Relaxed point defects in La4NaK3O8 (Pmm2)

Each is one defect in a periodic cell, named by the atoms that it adds and removes. Nearby atoms may have rearranged, and its site needn't be the most stable one. Unless it was free, the lattice is the bulk crystal's, which may come from another functional.

One interstitial He atom (HeK6La8Na2O16), relaxed in r2SCAN with the lattice free:
33
Lattice="-7.3889 0.0002 -0.0001 -11.0834 0.0003 -6.4122 33.2499 -12.3364 12.8246" pbc="T T T"
O -11.15 -1.788 -4.236
O -7.434 -1.787 -4.235
La -5.597 -2.985 -3.187
La -9.292 -2.946 -3.172
O -5.597 -1.694 -1.11
O -1.903 -1.788 -1.025
La -3.747 -2.977 0.017
La -0.058 -2.977 0.017
O 1.792 -4.167 1.086
O 5.486 -4.185 1.069
K 3.639 -6.111 2.16
K 7.333 -6.111 2.16
La 12.875 -9.276 3.241
La 9.181 -9.237 3.226
O 7.332 -8.036 4.312
O 11.03 -8.036 4.313
O 7.335 -4.187 4.313
O 11.026 -4.187 4.312
O 16.57 -10.529 5.302
O 12.875 -10.434 5.387
K 9.181 -6.106 5.364
K 12.875 -6.117 5.364
La 14.719 -9.245 6.429
La 18.419 -9.245 6.429
K 16.569 -12.279 7.458
K 20.264 -12.279 7.492
O 16.57 -8.056 7.499
O 12.875 -8.038 7.481
O 18.427 -10.435 8.59
O 22.1 -10.434 8.589
He 23.945 -12.279 9.882
Na 26.006 -12.28 10.744
Na 29.298 -12.28 10.748
